Relaxed crystal structures

YMgPd2 (Fm-3m), relaxed in PBEsol:
{"group": "Fm-3m", "cell": {"a": 6.662}, "sites": [["Pd", "8c", 0.25, 0.25, 0.25], ["Y", "4a", 0, 0, 0], ["Mg", "4b", 0.5, 0.5, 0.5]]}

Mg2PdGa (Fm-3m), relaxed in PBEsol:
{"group": "Fm-3m", "cell": {"a": 6.438}, "sites": [["Mg", "8c", 0.25, 0.25, 0.25], ["Pd", "4a", 0, 0, 0], ["Ga", "4b", 0.5, 0.5, 0.5]]}
